Relaxed point defects in Mg2OSe (Pmmn)

Each is one defect in a periodic cell, named by the atoms that it adds and removes. Nearby atoms may have rearranged, and its site needn't be the most stable one. Unless it was free, the lattice is the bulk crystal's, which may come from another functional.

One O vacancy (Mg32O15Se16, charge +2), relaxed in r2SCAN:
63
Lattice="-7.3672 0 8.0924 -7.3672 0 -8.0924 -7.3672 -8.0936 0" pbc="T T T"
Mg -13.812 -7.083 -7.132
Se -12.03 -5.137 -6.681
Mg -10.13 -3.034 -6.746
Se -8.229 -0.933 -6.679
O -10.128 -3.035 -4.705
Mg -10.111 -5.05 -4.478
Mg -10.148 -1.018 -4.478
Mg -13.813 -4.941 -4.325
Mg -6.446 -1.126 -4.325
Mg -11.944 -3.018 -3.694
Mg -8.314 -3.049 -3.692
Mg -15.984 -7.08 -3.379
Mg -11.642 -7.081 -3.378
O -15.664 -5.075 -3.431
O -11.962 -5.075 -3.431
O -8.307 -5.053 -3.445
O -11.952 -1.014 -3.446
O -8.297 -0.991 -3.431
O -4.594 -0.991 -3.431
Se -13.817 -7.077 -1.657
Mg -8.297 -5.046 -1.401
Mg -11.961 -1.018 -1.402
Se -17.518 -7.08 -1.28
Se -10.101 -7.079 -1.28
Mg -15.643 -4.988 -1.345
Mg -11.984 -4.992 -1.345
Se -6.444 -3.056 -1.343
Se -13.81 -3.007 -1.34
Se -10.135 -3.032 -1.333
Mg -8.276 -1.078 -1.346
Mg -4.616 -1.075 -1.346
Se -15.647 -5.065 1.317
Se -11.979 -5.065 1.316
Mg -10.129 -3.034 1.346
Se -8.278 -1.005 1.317
Se -4.613 -1.006 1.315
Mg -17.484 -7.08 1.4
Mg -13.812 -7.08 1.398
Mg -10.143 -7.081 1.401
Se -8.228 -5.138 1.411
Mg -13.812 -3.041 1.387
Mg -6.445 -3.028 1.386
Se -12.028 -0.934 1.413
O -17.45 -7.081 3.447
O -13.813 -7.08 3.411
O -10.177 -7.081 3.447
O -13.813 -3.063 3.444
O -10.13 -3.035 3.387
O -6.446 -3.005 3.444
Mg -10.149 -5.049 3.613
Mg -10.11 -1.018 3.613
Mg -13.813 -5.063 3.699
Mg -6.445 -1.004 3.697
Mg -15.638 -7.081 4.393
Mg -11.988 -7.081 4.394
Mg -11.944 -3.049 4.399
Mg -8.314 -3.018 4.4
O -11.951 -5.052 4.648
O -8.306 -1.014 4.646
Se -13.817 -7.08 6.559
Mg -11.962 -5.049 6.692
Mg -8.298 -1.021 6.69
Se -10.13 -3.031 6.759

One O vacancy (Mg32O15Se16, charge +1, atomic moments summing to 0.3 μB), loosely relaxed in r2SCAN:
63
Lattice="-7.3672 0 8.0924 -7.3672 0 -8.0924 -7.3672 -8.0936 0" pbc="T T T"
Mg -13.81 -7.083 -6.972
Se -11.993 -5.097 -6.717
Mg -10.132 -3.032 -6.74
Se -8.266 -0.97 -6.72
O -10.128 -3.034 -4.689
Mg -10.112 -5.05 -4.453
Mg -10.147 -1.017 -4.451
Mg -13.813 -5.019 -4.389
Mg -6.445 -1.049 -4.383
Mg -11.962 -3.032 -3.692
Mg -8.297 -3.036 -3.687
Mg -15.867 -7.079 -3.481
Mg -11.758 -7.08 -3.479
O -15.661 -5.067 -3.427
O -11.966 -5.068 -3.426
O -8.291 -5.051 -3.441
O -11.968 -1.015 -3.438
O -8.292 -0.996 -3.427
O -4.599 -0.997 -3.426
Se -13.817 -7.08 -1.471
Mg -15.652 -5.006 -1.353
Mg -11.974 -5.011 -1.352
Mg -8.293 -5.047 -1.393
Mg -8.285 -1.06 -1.353
Mg -4.606 -1.056 -1.351
Mg -11.964 -1.016 -1.389
Se -17.49 -7.079 -1.331
Se -10.121 -7.078 -1.331
Se -13.808 -3.027 -1.341
Se -10.133 -3.036 -1.341
Se -6.442 -3.041 -1.343
Se -15.646 -5.055 1.334
Se -11.981 -5.052 1.334
Se -8.274 -1.012 1.334
Se -4.619 -1.014 1.334
Mg -17.489 -7.082 1.387
Mg -13.81 -7.078 1.366
Mg -10.144 -7.081 1.387
Se -8.267 -5.099 1.373
Mg -13.812 -3.028 1.38
Mg -10.131 -3.032 1.352
Mg -6.444 -3.04 1.38
Se -11.995 -0.973 1.374
O -17.458 -7.081 3.439
O -13.813 -7.081 3.407
O -10.168 -7.081 3.439
O -13.814 -3.04 3.432
O -10.129 -3.034 3.403
O -6.446 -3.028 3.433
Mg -10.148 -5.05 3.64
Mg -10.113 -1.017 3.64
Mg -13.812 -5.059 3.677
Mg -6.445 -1.009 3.678
Mg -15.635 -7.081 4.403
Mg -11.991 -7.081 4.405
Mg -11.962 -3.036 4.403
Mg -8.297 -3.031 4.403
O -11.968 -5.051 4.654
O -8.291 -1.015 4.653
Se -13.817 -7.079 6.652
Mg -11.965 -5.052 6.702
Mg -8.295 -1.022 6.701
Se -10.136 -3.035 6.752

One Se vacancy (Mg32O16Se15, charge +2), relaxed in r2SCAN:
63
Lattice="-7.3672 0 8.0924 -7.3672 0 -8.0924 -7.3672 -8.0936 0" pbc="T T T"
Mg -13.813 -7.078 -6.7
Se -11.96 -5.059 -6.742
Mg -10.13 -3.031 -6.722
Se -8.296 -1.008 -6.743
O -10.13 -3.033 -4.678
O -13.813 -7.08 -4.584
Mg -10.115 -5.054 -4.422
Mg -13.813 -5.046 -4.415
Mg -10.146 -1.01 -4.423
Mg -6.446 -1.018 -4.416
Mg -15.713 -7.079 -3.798
Mg -11.912 -7.079 -3.799
Mg -11.979 -3.036 -3.709
Mg -8.28 -3.028 -3.71
O -15.637 -5.079 -3.406
O -11.99 -5.08 -3.405
O -8.3 -5.046 -3.417
O -11.96 -1.016 -3.417
O -8.272 -0.983 -3.407
O -4.62 -0.984 -3.407
Se -17.378 -7.077 -1.365
Se -10.25 -7.078 -1.366
Mg -8.267 -5.044 -1.365
Mg -15.794 -4.928 -1.386
Mg -11.833 -4.928 -1.384
Se -13.818 -3.082 -1.36
Se -6.448 -2.977 -1.357
Mg -8.426 -1.132 -1.386
Mg -4.463 -1.137 -1.386
Mg -11.992 -1.021 -1.365
Se -10.127 -3.031 -1.339
Se -15.605 -5.109 1.274
Se -12.021 -5.111 1.276
Se -11.965 -1.007 1.35
Se -8.233 -0.96 1.274
Se -4.659 -0.959 1.275
Mg -17.466 -7.081 1.355
Mg -10.159 -7.08 1.355
Se -8.299 -5.059 1.351
Mg -13.812 -3.049 1.37
Mg -10.13 -3.031 1.371
Mg -6.446 -3.019 1.371
Mg -13.813 -7.078 1.563
O -17.464 -7.079 3.405
O -10.162 -7.079 3.405
O -13.813 -3.04 3.42
O -10.129 -3.032 3.415
O -6.445 -3.025 3.42
O -13.813 -7.078 3.529
Mg -13.813 -5.05 3.747
Mg -10.145 -5.054 3.669
Mg -10.114 -1.009 3.67
Mg -6.446 -1.012 3.746
Mg -15.666 -7.078 4.446
Mg -11.96 -7.079 4.446
Mg -11.979 -3.029 4.383
Mg -8.279 -3.036 4.382
O -11.959 -5.047 4.676
O -8.299 -1.016 4.675
Mg -11.992 -5.042 6.728
Mg -8.268 -1.02 6.727
Se -13.813 -7.078 6.78
Se -10.125 -3.032 6.754

One Se vacancy (Mg32O16Se15, charge -2), loosely relaxed in r2SCAN:
63
Lattice="-7.3672 0 8.0924 -7.3672 0 -8.0924 -7.3672 -8.0936 0" pbc="T T T"
Se -8.312 -0.996 -6.759
Mg -13.811 -7.123 -6.731
Se -11.975 -5.088 -6.722
Mg -10.173 -3.023 -6.726
O -13.813 -7.101 -4.681
O -10.219 -3.034 -4.65
Mg -13.812 -5.073 -4.441
Mg -10.174 -5.05 -4.398
Mg -10.181 -1.021 -4.428
Mg -6.446 -1.016 -4.281
Mg -15.654 -7.115 -3.714
Mg -11.972 -7.116 -3.716
Mg -8.344 -3.044 -3.662
Mg -12.009 -3.045 -3.564
O -8.357 -1.04 -3.511
O -4.535 -1.04 -3.508
O -15.595 -5.101 -3.402
O -12.031 -5.102 -3.4
O -8.321 -5.065 -3.43
O -11.991 -0.981 -3.443
Mg -7.949 -0.9 -1.469
Mg -4.95 -0.892 -1.467
Mg -8.344 -5.07 -1.378
Se -10.122 -3.018 -1.354
Mg -11.936 -0.979 -1.381
Se -17.409 -7.069 -1.326
Se -10.214 -7.066 -1.326
Mg -15.303 -5.255 -1.307
Mg -12.337 -5.268 -1.307
Se -6.444 -3.255 -1.334
Se -13.811 -2.89 -1.339
Mg -13.812 -6.918 1.172
Se -11.944 -0.997 1.332
Se -8.245 -0.974 1.317
Se -4.647 -0.975 1.317
Mg -17.466 -7.063 1.372
Mg -10.163 -7.064 1.372
Se -8.283 -5.089 1.37
Se -15.707 -4.967 1.446
Se -11.919 -4.966 1.443
Mg -13.811 -3.001 1.403
Mg -10.089 -3.023 1.366
Mg -6.444 -3.046 1.363
O -17.49 -7.079 3.424
O -10.136 -7.079 3.424
O -13.813 -7.04 3.376
O -10.041 -3.034 3.442
O -6.446 -3.037 3.434
O -13.813 -3.016 3.467
Mg -6.446 -0.989 3.592
Mg -10.086 -5.05 3.692
Mg -13.813 -5.029 3.688
Mg -10.078 -1.021 3.666
Mg -15.638 -7.064 4.369
Mg -11.988 -7.063 4.368
Mg -11.915 -3.043 4.432
Mg -8.25 -3.044 4.527
O -8.268 -0.981 4.649
O -11.938 -5.065 4.662
Se -13.815 -7.082 6.732
Mg -11.914 -5.073 6.715
Se -10.134 -3.026 6.739
Mg -8.323 -0.981 6.711

One Se vacancy (Mg32O16Se15, charge -1, atomic moments summing to 0.3 μB), relaxed in r2SCAN:
63
Lattice="-7.3672 0 8.0924 -7.3672 0 -8.0924 -7.3672 -8.0936 0" pbc="T T T"
Se -8.299 -0.998 -6.75
Mg -13.813 -7.099 -6.718
Se -11.977 -5.074 -6.738
Mg -10.141 -3.03 -6.73
O -13.813 -7.087 -4.653
O -10.157 -3.033 -4.659
Mg -13.813 -5.058 -4.423
Mg -10.147 -5.05 -4.404
Mg -10.141 -1.017 -4.406
Mg -6.446 -1.015 -4.38
Mg -15.661 -7.089 -3.712
Mg -11.965 -7.089 -3.714
Mg -11.982 -3.036 -3.607
Mg -8.307 -3.034 -3.641
O -8.291 -1.009 -3.454
O -4.6 -1.009 -3.453
O -15.622 -5.077 -3.423
O -12.005 -5.078 -3.422
O -8.303 -5.064 -3.438
O -11.972 -0.992 -3.441
Mg -15.398 -5.187 -1.355
Mg -12.235 -5.192 -1.354
Mg -8.336 -5.067 -1.383
Se -10.122 -3.021 -1.35
Mg -11.932 -0.989 -1.382
Mg -8.048 -0.915 -1.396
Mg -4.848 -0.912 -1.395
Se -17.419 -7.076 -1.338
Se -10.207 -7.076 -1.338
Se -6.447 -3.168 -1.335
Se -13.814 -2.912 -1.338
Mg -13.813 -7.033 1.243
Se -11.959 -0.998 1.343
Se -8.263 -1.001 1.339
Se -4.628 -1 1.339
Mg -17.477 -7.075 1.37
Mg -10.15 -7.075 1.37
Se -8.282 -5.073 1.354
Se -15.652 -5.03 1.374
Se -11.974 -5.03 1.374
Mg -13.812 -3.01 1.387
Mg -10.12 -3.03 1.361
Mg -6.445 -3.043 1.377
O -17.494 -7.08 3.423
O -13.813 -7.067 3.39
O -10.132 -7.08 3.423
O -13.813 -3.027 3.448
O -10.103 -3.033 3.433
O -6.446 -3.035 3.438
Mg -6.445 -1.003 3.632
Mg -13.813 -5.047 3.663
Mg -10.113 -5.049 3.688
Mg -10.118 -1.017 3.686
Mg -15.643 -7.073 4.379
Mg -11.983 -7.073 4.378
Mg -11.952 -3.034 4.452
Mg -8.277 -3.036 4.483
O -11.956 -5.064 4.655
O -8.287 -0.992 4.65
Se -13.813 -7.075 6.749
Mg -11.923 -5.066 6.71
Se -10.132 -3.023 6.742
Mg -8.326 -0.989 6.709

One Se vacancy (Mg32O16Se15, charge -3, atomic moments summing to 0.3 μB), relaxed in r2SCAN:
63
Lattice="-7.3672 0 8.0924 -7.3672 0 -8.0924 -7.3672 -8.0936 0" pbc="T T T"
Mg -13.814 -7.101 -6.76
Se -8.31 -0.989 -6.762
Se -11.974 -5.086 -6.749
Mg -10.139 -3.036 -6.719
O -13.813 -7.086 -4.74
O -10.156 -3.035 -4.634
Mg -13.813 -5.07 -4.379
Mg -10.135 -5.045 -4.416
Mg -10.155 -1.023 -4.427
Mg -6.446 -1 -4.314
Mg -15.64 -7.089 -3.739
Mg -11.985 -7.089 -3.744
Mg -11.968 -3.041 -3.567
Mg -8.32 -3.031 -3.604
O -15.663 -5.068 -3.468
O -11.965 -5.07 -3.463
O -8.33 -1.015 -3.492
O -4.562 -1.015 -3.488
O -8.305 -5.074 -3.427
O -11.97 -0.982 -3.431
Mg -15.265 -5.307 -1.383
Mg -12.388 -5.332 -1.383
Mg -8.354 -5.066 -1.373
Mg -11.918 -0.99 -1.375
Mg -7.904 -0.791 -1.423
Mg -5.01 -0.772 -1.423
Se -17.4 -7.076 -1.314
Se -10.225 -7.077 -1.315
Se -6.444 -3.241 -1.33
Se -10.115 -3.014 -1.349
Se -13.811 -2.841 -1.318
Mg -13.814 -7.028 1.108
Se -8.284 -5.084 1.342
Se -11.948 -0.986 1.332
Mg -17.448 -7.07 1.371
Mg -10.177 -7.071 1.369
Se -15.675 -4.984 1.431
Se -11.949 -4.982 1.427
Mg -6.444 -3.05 1.387
Mg -13.811 -2.996 1.4
Mg -10.12 -3.033 1.373
Se -8.304 -1.054 1.395
Se -4.585 -1.056 1.392
O -17.481 -7.079 3.421
O -13.812 -7.069 3.385
O -10.144 -7.079 3.419
O -13.812 -3.015 3.471
O -10.104 -3.034 3.458
O -6.445 -3.044 3.46
Mg -13.812 -5.042 3.646
Mg -6.445 -1.007 3.615
Mg -10.125 -5.044 3.673
Mg -10.104 -1.022 3.668
Mg -15.632 -7.074 4.367
Mg -11.992 -7.073 4.365
Mg -11.938 -3.03 4.494
Mg -8.29 -3.04 4.52
O -11.953 -5.074 4.665
O -8.288 -0.982 4.662
Se -13.812 -7.074 6.738
Mg -11.905 -5.067 6.719
Se -10.129 -3.027 6.744
Mg -8.34 -0.991 6.718

One Mg vacancy (Mg31O16Se16, charge -2), loosely relaxed in r2SCAN:
63
Lattice="-7.3672 0 8.0924 -7.3672 0 -8.0924 -7.3672 -8.0936 0" pbc="T T T"
Se -11.943 -4.974 -6.739
Mg -10.133 -3.03 -6.714
Se -8.308 -1.097 -6.74
Mg -13.815 -5.135 -4.595
O -10.132 -3.031 -4.645
Mg -6.446 -0.928 -4.599
O -13.814 -7.078 -4.436
Mg -10.128 -5.051 -4.424
Mg -10.132 -1.011 -4.426
Mg -15.633 -7.078 -3.672
Mg -11.996 -7.079 -3.672
Mg -11.982 -3.049 -3.687
Mg -8.28 -3.013 -3.689
O -15.675 -5.051 -3.43
O -11.953 -5.051 -3.431
O -8.282 -5.043 -3.429
O -11.979 -1.017 -3.429
O -8.309 -1.01 -3.43
O -4.586 -1.01 -3.429
Mg -15.664 -5.058 -1.389
Mg -11.968 -5.057 -1.389
Se -13.816 -3.038 -1.356
Se -10.13 -3.035 -1.36
Se -6.45 -3.018 -1.357
Mg -8.299 -1.006 -1.389
Mg -4.595 -1.007 -1.388
Se -17.508 -7.083 -1.344
Se -13.815 -7.084 -1.264
Se -10.121 -7.075 -1.343
Mg -8.263 -5.072 -1.348
Mg -11.999 -0.991 -1.347
Se -15.657 -5.069 1.339
Se -11.96 -5.068 1.34
Se -8.284 -0.995 1.34
Se -4.617 -0.994 1.342
Mg -17.623 -7.078 1.385
Mg -13.814 -7.075 1.371
Mg -10.005 -7.085 1.386
Se -8.331 -4.967 1.353
Mg -13.811 -3.022 1.365
Mg -10.131 -3.027 1.382
Mg -6.447 -3.046 1.367
Se -11.94 -1.095 1.351
O -17.494 -7.078 3.438
O -13.815 -7.079 3.398
O -10.135 -7.078 3.439
O -13.815 -3.025 3.42
O -10.13 -3.032 3.449
O -6.447 -3.039 3.422
Mg -13.815 -5.053 3.659
Mg -10.133 -5.051 3.672
Mg -10.13 -1.011 3.669
Mg -6.447 -1.01 3.663
Mg -15.634 -7.077 4.436
Mg -11.995 -7.077 4.436
Mg -11.983 -3.013 4.404
Mg -8.279 -3.048 4.406
O -11.981 -5.043 4.663
O -8.283 -1.017 4.663
Se -13.814 -7.075 6.631
Mg -11.996 -5.071 6.745
Se -10.128 -3.033 6.723
Mg -8.264 -0.989 6.746

One interstitial O atom (Mg32O17Se16, charge -2), relaxed in r2SCAN:
65
Lattice="-7.3672 0 8.0924 -7.3672 0 -8.0924 -7.3672 -8.0936 0" pbc="T T T"
Mg -13.57 -7.088 -6.817
Se -8.22 -0.984 -6.8
Mg -10.105 -2.889 -6.686
Se -11.97 -4.635 -6.567
O -13.703 -7.089 -4.735
O -10.103 -2.939 -4.618
Mg -13.735 -5.005 -4.5
Mg -10.206 -5.005 -4.5
Mg -6.368 -1.076 -4.498
Mg -10.091 -0.964 -4.289
Mg -15.532 -7.086 -3.753
Mg -8.289 -3.039 -3.681
Mg -11.97 -7.088 -3.617
Mg -11.97 -2.964 -3.59
O -15.545 -5.052 -3.489
O -8.396 -5.052 -3.488
O -8.181 -1.025 -3.489
O -11.971 -5.022 -3.398
O -4.603 -1.057 -3.394
O -11.971 -0.945 -3.366
Se -17.226 -7.085 -1.666
Se -13.758 -7.084 -1.369
Se -10.181 -7.084 -1.369
Mg -15.579 -5.047 -1.423
Mg -11.97 -5.025 -1.363
Mg -8.361 -5.047 -1.422
Mg -4.603 -1.054 -1.359
Mg -8.213 -1.03 -1.423
Se -6.438 -3.061 -1.343
Se -13.802 -3.015 -1.341
Se -10.138 -3.014 -1.341
Mg -11.97 -0.611 -1.125
O -19.336 -7.091 0.157
Mg -17.736 -7.088 1.275
Mg -13.852 -7.084 1.347
Mg -10.089 -7.086 1.347
Se -11.969 -5.154 1.331
Se -15.722 -5.1 1.292
Se -8.22 -5.1 1.293
Se -8.352 -0.983 1.292
Se -4.604 -0.931 1.338
Mg -13.837 -3.194 1.41
Mg -10.103 -3.193 1.411
Mg -6.468 -2.889 1.407
Se -11.971 -1.447 1.531
O -17.605 -7.089 3.357
O -13.855 -7.085 3.362
O -10.086 -7.086 3.362
O -13.841 -3.143 3.477
O -10.099 -3.143 3.477
O -6.471 -2.939 3.474
Mg -10.205 -1.076 3.595
Mg -13.851 -5.115 3.814
Mg -10.09 -5.115 3.812
Mg -6.482 -0.964 3.804
Mg -15.776 -7.087 4.34
Mg -11.97 -7.086 4.304
Mg -8.285 -3.039 4.412
Mg -11.97 -3.115 4.503
O -8.392 -1.025 4.604
O -11.97 -5.132 4.728
Se -14.082 -7.086 6.429
Se -10.137 -3.063 6.75
Mg -8.36 -1.031 6.67
Mg -11.97 -5.473 6.969

One interstitial O atom (Mg32O17Se16, charge -1, atomic moments summing to 0.7 μB), loosely relaxed in r2SCAN:
65
Lattice="-7.3672 0 8.0924 -7.3672 0 -8.0924 -7.3672 -8.0936 0" pbc="T T T"
Mg -13.626 -7.119 -6.828
Se -11.965 -4.89 -6.757
Se -8.242 -0.978 -6.789
Mg -10.128 -2.965 -6.727
O -13.737 -7.102 -4.73
O -10.146 -2.983 -4.669
Mg -13.757 -5.043 -4.505
Mg -10.184 -5.043 -4.504
Mg -10.133 -0.97 -4.389
Mg -6.437 -1.049 -4.431
Mg -15.587 -7.068 -3.727
Mg -8.349 -3.027 -3.653
Mg -11.97 -7.099 -3.647
Mg -11.971 -2.986 -3.628
O -8.393 -5.05 -3.46
O -15.547 -5.05 -3.459
O -8.277 -0.99 -3.454
O -11.97 -5.035 -3.441
O -11.97 -0.952 -3.395
O -4.602 -1.033 -3.361
Se -17.403 -6.952 -1.531
Se -13.793 -7.075 -1.363
Se -10.146 -7.072 -1.36
Mg -15.596 -5.041 -1.402
Mg -11.973 -5.033 -1.382
Mg -8.338 -5.042 -1.403
Mg -8.288 -0.962 -1.401
Mg -4.605 -1.043 -1.354
Se -13.794 -2.978 -1.349
Se -10.143 -2.98 -1.348
Se -6.474 -3.012 -1.346
Mg -11.971 -0.795 -1.264
O -19.338 -7.865 0.472
Mg -17.682 -7.122 1.266
Se -15.704 -5.08 1.317
Se -11.964 -5.144 1.317
Se -8.251 -5.079 1.317
Se -8.33 -0.979 1.301
Se -4.605 -0.974 1.349
Mg -13.827 -7.06 1.357
Mg -10.114 -7.064 1.36
Mg -13.915 -3.159 1.406
Mg -10.026 -3.156 1.408
Mg -6.444 -2.969 1.364
Se -11.97 -1.6 1.75
O -17.57 -7.102 3.363
O -13.838 -7.063 3.393
O -10.104 -7.062 3.395
O -6.428 -2.983 3.422
O -13.924 -3.101 3.486
O -10.016 -3.101 3.488
Mg -10.136 -1.048 3.662
Mg -6.441 -0.97 3.704
Mg -13.869 -5.073 3.768
Mg -10.072 -5.073 3.77
Mg -11.971 -3.035 4.312
Mg -15.719 -7.068 4.366
Mg -11.971 -7.043 4.379
Mg -8.223 -3.027 4.441
O -11.971 -5.027 4.635
O -8.296 -0.99 4.64
Se -13.904 -6.955 6.561
Mg -11.973 -5.026 6.699
Se -10.104 -3.014 6.748
Mg -8.282 -0.964 6.693

One interstitial Se atom (Mg32O16Se17, charge -2), loosely relaxed in r2SCAN:
65
Lattice="-7.3672 0 8.0924 -7.3672 0 -8.0924 -7.3672 -8.0936 0" pbc="T T T"
Se -8.249 -0.975 -6.771
Se -11.969 -4.93 -6.739
Mg -10.161 -2.985 -6.733
Mg -13.848 -6.878 -6.626
O -10.09 -2.981 -4.743
O -13.91 -6.895 -4.568
Mg -6.374 -0.883 -4.395
Mg -10.049 -1.027 -4.275
Mg -13.897 -4.927 -4.231
Mg -10.042 -4.927 -4.231
Mg -11.97 -6.967 -3.878
Mg -11.969 -2.98 -3.738
Mg -8.152 -2.977 -3.666
Mg -15.664 -7.025 -3.602
O -15.799 -5.025 -3.442
O -11.969 -4.983 -3.418
O -8.14 -5.024 -3.442
O -11.969 -0.977 -3.425
O -8.158 -0.931 -3.444
O -4.602 -0.894 -3.315
Se -14.118 -2.992 -1.77
Se -9.82 -2.991 -1.771
Mg -15.731 -4.969 -1.387
Mg -11.969 -5.002 -1.354
Mg -8.208 -4.968 -1.387
Mg -8.22 -0.99 -1.389
Mg -11.969 -0.937 -1.375
Se -17.476 -7.074 -1.277
Se -13.835 -6.974 -1.275
Se -10.103 -6.974 -1.274
Se -6.362 -2.97 -1.304
Mg -4.602 -0.85 -1.317
Se -11.97 -2.947 0.168
Se -15.615 -4.981 1.32
Se -8.325 -4.981 1.321
Se -8.322 -0.975 1.322
Mg -6.411 -2.985 1.359
Se -4.602 -1.026 1.359
Mg -13.843 -7.161 1.454
Mg -10.096 -7.161 1.453
Mg -17.457 -6.878 1.467
Mg -13.98 -2.976 1.514
Mg -9.958 -2.975 1.514
Se -11.968 -5.517 1.73
Se -11.969 -0.411 1.763
O -6.482 -2.981 3.349
O -13.892 -7.147 3.514
O -10.047 -7.147 3.514
O -17.396 -6.895 3.524
O -13.739 -2.976 3.486
O -10.2 -2.976 3.487
Mg -13.732 -5.066 3.686
Mg -10.207 -5.066 3.686
Mg -10.198 -0.883 3.698
Mg -6.523 -1.027 3.817
Mg -11.97 -7.08 4.248
Mg -8.42 -2.977 4.426
Mg -15.642 -7.025 4.491
Mg -11.969 -2.972 4.553
O -8.413 -0.931 4.649
O -11.969 -5.055 4.773
Mg -8.35 -0.991 6.703
Se -13.83 -7.074 6.815
Mg -11.969 -5.088 6.777
Se -10.21 -2.969 6.789

One interstitial Se atom (Mg32O16Se17, charge -1, atomic moments summing to 0.6 μB), loosely relaxed in r2SCAN:
65
Lattice="-7.3672 0 8.0924 -7.3672 0 -8.0924 -7.3672 -8.0936 0" pbc="T T T"
Se -11.969 -4.938 -6.76
Se -8.262 -0.972 -6.757
Mg -10.166 -3.032 -6.727
Mg -13.916 -6.883 -6.595
O -10.088 -3.013 -4.713
O -13.956 -6.937 -4.521
Mg -10.082 -1.015 -4.435
Mg -6.433 -0.903 -4.324
Mg -13.884 -4.979 -4.208
Mg -10.054 -4.979 -4.209
Mg -11.969 -3.012 -3.762
Mg -11.969 -7.009 -3.703
Mg -15.734 -7.041 -3.601
Mg -8.223 -3 -3.633
O -11.969 -0.987 -3.515
O -15.799 -5.033 -3.43
O -11.969 -5.013 -3.409
O -8.14 -5.032 -3.43
O -8.276 -0.969 -3.418
O -4.602 -0.953 -3.277
Se -13.971 -3.121 -1.625
Se -9.967 -3.121 -1.625
Mg -11.969 -0.872 -1.552
Mg -15.723 -5.024 -1.387
Mg -8.215 -5.024 -1.387
Mg -8.288 -1.014 -1.368
Se -17.497 -7.081 -1.295
Se -13.843 -7.039 -1.301
Se -10.096 -7.039 -1.301
Mg -11.969 -4.954 -1.323
Se -6.409 -2.991 -1.315
Mg -4.602 -0.926 -1.291
Se -11.969 -2.275 0.448
Se -15.627 -5.013 1.322
Se -8.312 -5.013 1.322
Se -8.309 -0.972 1.336
Mg -13.794 -7.103 1.379
Mg -10.144 -7.103 1.379
Se -11.97 -5.271 1.437
Mg -6.406 -3.032 1.365
Se -4.602 -1.017 1.362
Mg -17.39 -6.884 1.497
Mg -14.038 -3.033 1.475
Mg -9.9 -3.033 1.475
Se -11.97 -0.233 1.948
O -13.82 -7.092 3.435
O -10.118 -7.092 3.434
O -6.484 -3.013 3.379
O -13.786 -2.971 3.468
O -10.153 -2.971 3.468
O -17.35 -6.937 3.572
Mg -13.756 -5.034 3.651
Mg -10.183 -5.034 3.651
Mg -6.49 -1.015 3.658
Mg -10.139 -0.903 3.769
Mg -11.969 -7.062 4.289
Mg -15.572 -7.04 4.492
Mg -11.969 -2.973 4.491
Mg -8.348 -3 4.46
O -11.969 -5.042 4.686
O -8.296 -0.969 4.674
Mg -11.969 -5.059 6.736
Mg -8.283 -1.015 6.725
Se -13.809 -7.081 6.798
Se -10.162 -2.991 6.778

One interstitial Mg atom (Mg33O16Se16, charge +2), relaxed in r2SCAN:
65
Lattice="-7.3672 0 8.0924 -7.3672 0 -8.0924 -7.3672 -8.0936 0" pbc="T T T"
Mg -14.259 -7.063 -6.922
Se -11.976 -5.026 -6.829
Mg -10.136 -3.034 -6.705
Se -8.341 -1.045 -6.749
Mg -11.981 -7.079 -5.481
O -13.794 -7.066 -4.762
O -10.148 -3.038 -4.656
Mg -13.837 -5.038 -4.364
Mg -10.117 -5.037 -4.37
Mg -10.144 -1.005 -4.415
Mg -6.475 -0.999 -4.366
Mg -15.713 -7.065 -3.661
Mg -11.977 -3.019 -3.679
Mg -8.295 -3.019 -3.697
O -11.977 -5.101 -3.392
O -15.655 -5.048 -3.437
O -8.301 -5.049 -3.438
O -11.978 -0.988 -3.445
O -8.29 -0.987 -3.437
O -4.61 -0.93 -3.403
Mg -11.966 -7.065 -2.957
Se -17.478 -7.062 -1.388
Mg -15.654 -5.009 -1.39
Mg -8.3 -5.008 -1.39
Se -13.824 -2.994 -1.351
Se -10.132 -2.992 -1.352
Mg -11.978 -0.968 -1.425
Mg -8.288 -1.026 -1.391
Se -13.854 -7.064 -1.28
Se -10.097 -7.065 -1.272
Mg -11.98 -4.863 -1.259
Se -6.457 -3.039 -1.349
Mg -4.613 -1.17 -1.253
Mg -17.07 -7.064 1.169
Se -15.615 -4.995 1.345
Se -8.343 -4.992 1.342
Se -11.976 -1.028 1.253
Se -8.249 -1.044 1.344
Mg -13.748 -7.065 1.401
Mg -10.21 -7.065 1.403
Se -11.978 -5.019 1.37
Mg -13.821 -3.005 1.388
Mg -10.135 -3.006 1.387
Mg -6.452 -3.036 1.389
Se -4.61 -1.021 1.372
O -17.538 -7.067 3.341
O -13.814 -7.065 3.423
O -10.142 -7.065 3.422
O -13.809 -2.999 3.437
O -10.146 -3.001 3.437
O -6.44 -3.039 3.436
Mg -13.812 -5.031 3.679
Mg -10.144 -5.031 3.68
Mg -10.113 -1.001 3.724
Mg -6.444 -1.005 3.678
Mg -15.609 -7.065 4.434
Mg -11.978 -7.064 4.37
Mg -11.978 -3.014 4.412
Mg -8.292 -3.019 4.395
O -11.978 -5.044 4.648
O -8.298 -0.987 4.655
Se -13.843 -7.062 6.704
Mg -11.978 -5.066 6.669
Se -10.13 -3.039 6.743
Mg -8.297 -1.028 6.702
